Relaxed surfaces of Nd4Ti3O12 (R-3)

Miller indices refer to the conventional cell with roughly a = 5.5 Å, c = 25.8 Å. A slab's termination, or an adsorbate's site, needn't be the most stable one. Unless it was free, the lattice is the bulk crystal's, which may come from another functional.

A (0001) slab (8 Nd, 24 O and 6 Ti atoms), relaxed in r2SCAN:
38
Lattice="5.5211 0 0 -2.7606 4.7815 0 0 0 31.0526" pbc="T T F"
O -1.139 1.984 8.028
O 1.612 2.803 8.028
O -0.473 4.776 8.028
Nd 0 0 8.089
Ti 0 3.188 8.794
Nd 2.761 1.594 9.891
O 0.392 1.558 10.135
O -1.608 3.663 10.135
O 1.215 4.342 10.135
Ti 0 0 11.281
O 1.565 0.463 12.311
O 4.338 1.124 12.311
O 2.379 3.194 12.311
Nd 0 3.188 12.424
Ti 2.761 1.594 13.586
O 1.135 2.054 14.389
O -1.549 2.772 14.389
O 0.414 4.737 14.389
Nd 0 0 14.725
Nd 0 3.188 16.328
O 1.549 0.416 16.663
O 4.386 1.134 16.663
O 2.346 3.232 16.663
Ti 2.761 1.594 17.466
Nd 0 0 18.629
O 1.184 2.063 18.742
O -1.565 2.725 18.742
O 0.382 4.775 18.742
Ti 0 3.188 19.772
O -0.392 1.63 20.917
O 1.545 3.627 20.917
O -1.153 4.306 20.917
Nd 2.761 1.594 21.162
Ti 0 0 22.259
O 3.909 0.385 23.025
O 1.139 1.204 23.025
Nd 0 3.188 22.964
O 3.234 3.193 23.025

A (01-12) slab (24 Nd, 72 O and 18 Ti atoms), relaxed in r2SCAN:
114
Lattice="5.5211 0 0 0 18.2996 0 0 0 29.1155" pbc="T T F"
O 0.568 1.537 7.732
O 3.679 17.559 7.784
Ti 5.374 18.237 8.074
O 4.545 5.897 8.385
O 4.363 14.875 8.446
O 2.077 8.003 8.49
O 1.193 17.073 8.478
Ti 2.881 15.844 8.642
Nd 5.468 3.563 8.831
Ti 2.894 6.452 8.827
Nd 5.442 12.821 8.939
O 3.36 12.057 8.979
O 3.353 2.959 9.123
O 1.631 14.526 9.186
O 1.602 5.251 9.29
Nd 2.615 0.843 9.584
Nd 2.792 9.926 9.694
O 4.977 0.215 9.845
O 5.014 9.286 9.929
Nd 0.168 7.05 10.329
O 3.205 16.271 10.372
Nd 0.077 16.139 10.457
O 3.304 6.783 10.617
O 1.06 11.444 10.581
O 0.99 2.298 10.651
Nd 2.727 13.334 11.016
O 5.083 13.763 11.047
Nd 2.746 4.113 11.125
O 5.089 4.606 11.126
Ti 5.461 10.239 11.535
O 3.841 11.164 11.545
O 1.596 18.046 11.549
Ti 5.431 1.124 11.623
O 3.762 1.927 11.584
O 1.651 8.854 11.578
O 1.287 15.434 12.32
Ti 2.773 16.716 12.342
O 4.376 17.761 12.29
O 1.209 6.329 12.42
Ti 2.802 7.525 12.398
O 4.26 8.699 12.407
Ti 5.491 4.777 12.912
Ti 5.513 13.882 12.95
O 3.994 15.264 12.938
O 4.045 6.173 13.142
O 1.584 12.917 13.057
O 1.548 3.767 13.161
O 0.394 1.269 13.426
O 0.444 10.377 13.426
Nd 2.734 1.533 13.639
Nd 2.748 10.723 13.572
O 4.258 3.596 13.739
O 4.312 12.73 13.754
O 2.378 17.157 14.11
O 2.356 7.908 14.265
Nd 5.509 8.066 14.293
Nd 0.003 17.219 14.26
Nd 2.773 14.386 14.823
Nd 2.758 5.233 14.855
O 0.405 14.544 14.85
O 0.383 5.295 15.005
O 4.024 0.556 15.376
O 3.97 9.722 15.362
Nd 0.027 2.62 15.476
Nd 0.012 11.729 15.544
O 2.367 2.884 15.689
O 2.317 12.075 15.69
O 1.213 0.385 15.954
O 4.236 16.279 15.974
O 1.177 9.535 16.058
O 4.288 7.188 16.178
Ti 2.769 8.57 16.166
Ti 2.79 17.675 16.203
O 4.022 13.753 16.708
Ti 5.48 14.927 16.717
O 1.552 16.123 16.696
O 3.906 4.691 16.826
Ti 5.509 5.736 16.773
O 1.473 7.018 16.796
O 4.52 2.226 17.531
Ti 2.851 3.029 17.492
O 1.109 13.598 17.538
O 1.165 4.407 17.566
O 4.441 11.288 17.571
Ti 2.821 12.213 17.581
Nd 0.014 0.039 17.99
O 3.193 17.846 17.989
O 3.199 8.689 18.069
Nd 0.034 9.118 18.1
O 1.77 1.854 18.465
O 1.701 11.008 18.534
O 4.978 15.669 18.499
O 5.077 6.181 18.743
Nd 2.683 6.313 18.658
Nd 2.592 15.402 18.787
O 3.267 13.166 19.187
O 3.304 3.937 19.27
Nd 5.49 12.526 19.421
Nd 0.145 3.309 19.531
O 1.158 17.201 19.826
O 1.13 7.926 19.929
O 4.929 1.193 19.993
O 4.921 10.395 20.136
Nd 2.84 9.631 20.177
Nd 2.814 0.59 20.285
Ti 5.388 16 20.289
Ti 5.401 6.608 20.474
O 1.568 5.379 20.638
O 0.684 14.449 20.625
O 3.919 7.577 20.669
O 3.736 16.555 20.73
Ti 2.907 4.215 21.042
O 4.603 4.893 21.331
O 2.193 2.616 21.383

A (10-17) slab (16 Nd, 48 O and 12 Ti atoms), relaxed in r2SCAN:
76
Lattice="5.5211 0 0 -2.7606 14.0723 0 0 0 27.0374" pbc="T T F"
O -1.411 12.337 7.697
O 4.069 5.233 7.974
O 4.341 1.774 8.184
O 1.111 5.649 8.221
O -0.544 9.701 8.587
Ti -0.343 11.586 8.865
Ti 2.719 5.477 9.042
O 1.507 11.593 8.974
Nd 2.669 13.603 9.049
Nd -0.045 3.661 9.147
Nd 2.759 9.706 9.19
Ti 2.926 1.632 9.283
Nd -0.127 7.254 9.273
O 2.346 3.539 9.425
O 3.066 7.386 9.385
O 0.192 13.85 9.443
O 0.963 1.45 10.129
O -1.474 11.904 10.351
O 4.283 5.274 10.587
O 1.111 8.826 10.742
O 3.889 1.913 10.789
O 1.437 5.769 10.902
O -1.715 9.4 11.284
O 2.322 13.659 11.559
Ti 0.01 1.393 11.885
Nd -0.041 13.494 11.865
O 0.341 3.515 11.973
Nd 2.701 3.447 12.05
Ti -0.022 5.419 12.053
Nd 2.723 7.355 12.087
Ti -0.013 9.326 12.113
O -0.407 7.321 12.335
O 0.46 11.163 12.349
Nd 2.817 11.266 12.433
O 1.601 1.308 12.831
O 3.945 5.035 13.235
O 4.29 1.863 13.304
O 1.546 8.986 13.423
O 1.215 5.605 13.615
O -1.53 12.727 13.733
O -1.185 9.555 13.802
O 1.16 13.282 14.207
Nd -0.057 3.324 14.605
O 2.3 3.427 14.689
O 3.168 7.269 14.703
Ti 2.773 5.265 14.925
Nd 0.038 7.236 14.951
Ti 2.783 9.171 14.984
Nd 0.059 11.144 14.987
O 2.42 11.076 15.065
Nd 2.801 1.097 15.173
Ti 2.751 13.198 15.152
O 0.439 0.931 15.479
O 4.475 5.191 15.753
O 1.324 8.822 16.135
O -1.129 12.677 16.248
O 1.649 5.764 16.295
O -1.522 9.317 16.451
O 4.234 2.687 16.687
O 1.798 13.14 16.909
O 2.569 0.741 17.594
O 0.415 11.052 17.613
O -0.305 7.204 17.653
Nd 0.002 4.884 17.848
Nd 2.887 7.337 17.764
Ti -0.166 12.959 17.754
Nd 2.806 10.929 17.891
Nd 0.092 0.987 17.989
Ti 0.042 9.113 17.995
O 1.253 2.997 18.064
Ti 3.103 3.005 18.172
O 3.305 4.889 18.45
O 1.649 8.942 18.816
O -1.58 12.817 18.853
O -1.308 9.357 19.064
O 4.172 2.254 19.341

A (11-23) slab (16 Nd, 48 O and 12 Ti atoms), relaxed in r2SCAN with the first 34 atoms held:
76
Lattice="9.1498 0 0 1.6658 9.4167 0 0 0 27.6458" pbc="T T F"
O 6.26 0.028 11.7
O 6.982 4.102 11.697
Ti 3.054 2.697 11.787
O 9.742 7.519 11.929
O 8.761 2.111 12.002
Nd 5.254 8.782 12.143
O 4.43 4.07 12.537
Ti 5.818 5.445 12.509
O 7.206 6.82 12.481
Nd 6.382 2.108 12.875
O 2.876 8.779 13.016
O 1.895 3.371 13.089
Ti 8.583 8.193 13.231
O 3.71 1.445 13.318
O 4.655 6.788 13.321
Nd 9.078 4.868 13.575
O 2.144 6.049 13.777
O 7.827 0.28 13.869
Nd 0.892 1.461 14.071
O 6.26 4.884 14.328
O 6.982 8.958 14.325
Ti 3.054 7.553 14.415
O 8.076 2.958 14.556
O 8.761 6.966 14.63
Nd 3.589 4.221 14.771
Ti 4.152 0.884 15.137
O 5.541 2.259 15.109
O 4.43 8.926 15.165
Nd 6.382 6.964 15.503
O 1.21 4.218 15.643
O 1.895 8.226 15.717
O 2.989 2.227 15.949
Ti 6.917 3.632 15.859
O 3.71 6.301 15.946
O 4.134 8.962 8.049
O 4.844 6.028 8.234
Nd 2.532 1.662 8.67
O 4.788 1.716 8.849
Ti 4.643 7.583 9.078
O 7.751 4.624 9.241
O 8.938 8.779 9.292
O 0.406 2.201 9.436
Nd 5.527 4.089 9.396
Ti 5.98 0.531 9.784
O 6.213 8.387 9.918
O 6.916 2.058 10.181
O 3.148 3.701 10.275
Nd 8.063 6.699 10.302
Ti 8.574 3.366 10.444
O 3.244 7.795 10.365
Nd 9.054 0.104 10.839
O 5.187 5.97 10.829
O 2.514 1.133 10.959
O 9.591 4.86 11.168
Nd 2.664 5.891 11.492
Nd 7.307 0.438 16.154
O 0.379 1.469 16.478
O 7.457 5.196 16.687
O 4.784 0.359 16.817
Nd 10.067 6.225 16.807
Ti 1.396 2.963 17.202
O 8.393 7.95 17.281
Nd 3.573 9.047 17.344
O 6.823 2.628 17.371
O 3.055 4.271 17.465
O 5.423 7.358 17.728
Ti 3.991 5.798 17.862
Nd 4.444 2.24 18.25
O 9.564 4.128 18.21
O 2.22 1.705 18.405
O 2.698 6.967 18.354
Ti 6.993 8.162 18.568
O 5.183 4.613 18.797
Nd 7.438 4.667 18.976
O 5.127 0.301 19.412
O 7.502 6.784 19.597
